Relaxed structures: Fm-3m Pd(100) on F-43m SiC(100)

5 cells of Pd(100) on 4 of SiC(100), with [031] along [01-1]; the film is strained by −0.2% and −0.2% in the plane and +0.4% along its normal. The learned potential PET-MAD placed the film on the substrate, for up to three pairs of terminations. DFT then relaxed up to 6 Å on each side of the interface, with the rest of the substrate held and the rest of the film rigid, and the same atoms of each slab alone.

The interface (C36Pd30Si36), relaxed in r2SCAN+rVV10:
102
Lattice="0 6.1523 0 -6.1523 0 0 0 0 44.8" pbc="T T F"
C -4.616 0.035 7.156
C -1.54 3.111 7.156
Si -5.89 0.003 8.315
Si -3.343 0.005 8.313
Si -2.813 3.08 8.315
Si -0.267 3.081 8.313
C -3.073 1.54 9.364
C -0.004 1.541 9.364
C -6.149 4.617 9.364
C -3.08 4.617 9.364
Si -1.538 1.529 10.464
Si -4.614 1.551 10.462
Si -4.614 4.606 10.464
Si -1.538 4.627 10.462
C -4.616 0.002 11.537
C -1.538 0.002 11.542
C -4.614 3.078 11.542
C -1.54 3.078 11.537
Si -3.078 0 12.633
Si 0 0 12.634
Si -3.076 3.077 12.634
Si -0.002 3.076 12.633
C -3.076 1.538 13.712
C 0 1.538 13.712
C -3.076 4.614 13.712
C 0 4.614 13.712
Si -4.614 1.538 14.8
Si -1.538 1.538 14.8
Si -4.614 4.614 14.8
Si -1.538 4.614 14.8
C -4.614 0 15.887
C -1.538 0 15.887
C -4.614 3.076 15.887
C -1.538 3.076 15.887
Si -3.076 0 16.975
Si 0 0 16.975
Si -3.076 3.076 16.975
Si 0 3.076 16.975
C -3.076 1.538 18.062
C 0 1.538 18.062
C -3.076 4.614 18.062
C 0 4.614 18.062
Si -4.614 1.538 19.15
Si -1.538 1.538 19.15
Si -4.614 4.614 19.15
Si -1.538 4.614 19.15
C -4.614 0 20.238
C -1.538 0 20.238
C -4.614 3.076 20.238
C -1.538 3.076 20.238
Si -3.086 0.003 21.329
Si -6.144 3.078 21.326
Si -3.085 3.075 21.326
Si -6.143 6.149 21.329
C -6.136 1.539 22.404
C -3.092 1.543 22.419
C -6.137 4.61 22.42
C -3.093 4.614 22.405
Si -4.628 1.542 23.535
Si -1.526 1.535 23.466
Si -4.602 4.611 23.536
Si -1.551 4.618 23.467
C -1.539 0.001 24.514
C -1.538 3.076 24.517
C -4.615 0.001 24.636
C -4.615 3.076 24.67
Si -3.028 0.018 25.695
Si -3.005 3.039 25.699
Si -0.073 3.113 25.7
Si -0.05 6.138 25.694
C -0.332 1.525 26.636
C -2.745 4.628 26.631
Pd -2.268 1.429 27.439
Pd -0.816 4.73 27.438
Pd -4.622 0.008 27.861
Pd -5.787 2.45 28.194
Pd -3.454 3.718 28.191
Pd -0.357 0.573 29.893
Pd -2.737 5.597 29.891
Pd -3.955 1.791 29.976
Pd -1.546 3.086 29.964
Pd -5.288 4.38 29.974
Pd -4.623 0.009 31.93
Pd -2.152 1.234 31.91
Pd -5.851 2.468 31.887
Pd -3.395 3.704 31.887
Pd -0.942 4.937 31.91
Pd -0.316 0.625 33.853
Pd -4.008 1.855 33.853
Pd -1.547 3.086 33.853
Pd -5.238 4.316 33.853
Pd -2.777 5.547 33.853
Pd -4.624 0.009 35.79
Pd -2.163 1.239 35.79
Pd -5.854 2.469 35.79
Pd -3.393 3.7 35.79
Pd -0.932 4.93 35.79
Pd -0.318 0.624 37.714
Pd -4.01 1.854 37.714
Pd -1.549 3.085 37.714
Pd -5.24 4.315 37.714
Pd -2.779 5.545 37.714

The strained slab of Fm-3m Pd(100) alone (Pd30), relaxed in r2SCAN+rVV10:
30
Lattice="0 6.1523 0 -6.1523 0 0 0 0 23.04" pbc="T T F"
Pd -4.63 0.016 6.692
Pd -2.171 1.248 6.69
Pd -5.861 2.475 6.693
Pd -3.4 3.709 6.691
Pd -0.939 4.941 6.69
Pd -0.324 0.631 8.617
Pd -4.015 1.861 8.618
Pd -1.555 3.093 8.615
Pd -5.245 4.322 8.616
Pd -2.785 5.554 8.616
Pd -4.631 0.014 10.553
Pd -2.17 1.246 10.553
Pd -5.861 2.477 10.554
Pd -3.4 3.707 10.553
Pd -0.939 4.937 10.553
Pd -0.323 0.63 12.489
Pd -4.014 1.86 12.489
Pd -1.554 3.091 12.489
Pd -5.245 4.321 12.489
Pd -2.784 5.552 12.489
Pd -4.63 0.014 14.426
Pd -2.17 1.244 14.426
Pd -5.861 2.474 14.426
Pd -3.4 3.705 14.426
Pd -0.939 4.935 14.426
Pd -0.325 0.629 16.35
Pd -4.016 1.859 16.35
Pd -1.556 3.09 16.35
Pd -5.247 4.32 16.35
Pd -2.786 5.551 16.35

The interface (C36Pd30Si36), relaxed in r2SCAN+rVV10:
102
Lattice="0 6.1523 0 -6.1523 0 0 0 0 44.8" pbc="T T F"
Si -4.624 1.548 6.866
Si -1.548 4.625 6.866
C -4.614 0.67 8.506
C -4.614 2.413 8.509
C -1.538 3.746 8.506
C -1.538 5.489 8.509
Si -3.078 0.002 9.447
Si 0 0.004 9.446
Si -3.076 3.081 9.446
Si -0.002 3.078 9.447
C -2.994 1.541 10.55
C -0.082 1.541 10.552
C -6.071 4.617 10.55
C -3.158 4.617 10.552
Si -4.615 1.541 11.613
Si -1.539 4.617 11.613
Si -1.538 1.54 11.683
Si -4.615 4.616 11.683
C -4.615 0.017 12.733
C -4.615 3.063 12.733
C -1.538 3.093 12.733
C -1.538 6.139 12.733
Si -3.076 0 13.819
Si 0 0 13.819
Si -3.076 3.076 13.819
Si 0 3.076 13.819
C -3.076 1.538 14.906
C 0 1.538 14.906
C -3.076 4.614 14.906
C 0 4.614 14.906
Si -4.614 1.538 15.994
Si -1.538 1.538 15.994
Si -4.614 4.614 15.994
Si -1.538 4.614 15.994
C -4.614 0 17.081
C -1.538 0 17.081
C -4.614 3.076 17.081
C -1.538 3.076 17.081
Si -3.076 0 18.169
Si 0 0 18.169
Si -3.076 3.076 18.169
Si 0 3.076 18.169
C -3.076 1.538 19.256
C 0 1.538 19.256
C -3.076 4.614 19.256
C 0 4.614 19.256
Si -4.614 1.538 20.344
Si -1.538 1.538 20.344
Si -4.614 4.614 20.344
Si -1.538 4.614 20.344
C -4.618 3.082 21.432
C -1.544 3.081 21.427
C -4.611 6.149 21.437
C -1.54 6.147 21.426
Si -3.078 3.087 22.521
Si -0.011 3.083 22.513
Si -3.066 6.144 22.526
Si -0.007 6.146 22.514
C -3.067 1.543 23.585
C -0.015 1.543 23.578
C -3.068 4.614 23.639
C -0.015 4.61 23.611
Si -4.617 1.528 24.639
Si -1.541 1.572 24.701
Si -4.631 4.599 24.711
Si -1.525 4.612 24.769
C -4.681 0.008 25.719
C -1.608 0.045 25.745
C -4.647 3.038 25.696
C -1.388 3.071 25.824
Si -3.168 0.169 26.709
Si -5.982 2.711 26.852
Pd -0.076 0.311 27.185
Pd -1.696 3.023 28.065
Pd -3.99 1.729 28.208
Pd -4.986 4.277 28.273
Pd -2.49 5.493 28.597
Pd -5.724 2.397 30.187
Pd -1.952 1.25 30.264
Pd -3.232 3.589 30.307
Pd -0.665 4.83 30.273
Pd -4.5 6.144 30.263
Pd -0.139 0.574 32.213
Pd -3.839 1.79 32.226
Pd -1.364 3.03 32.236
Pd -5.045 4.255 32.232
Pd -2.585 5.496 32.188
Pd -1.981 1.185 34.165
Pd -5.672 2.415 34.165
Pd -3.212 3.645 34.165
Pd -0.751 4.876 34.165
Pd -4.442 6.106 34.165
Pd -0.136 0.568 36.102
Pd -3.827 1.799 36.102
Pd -1.366 3.029 36.102
Pd -5.058 4.26 36.102
Pd -2.597 5.49 36.102
Pd -1.983 1.183 38.026
Pd -5.674 2.414 38.026
Pd -3.213 3.644 38.026
Pd -0.752 4.875 38.026
Pd -4.444 6.105 38.026
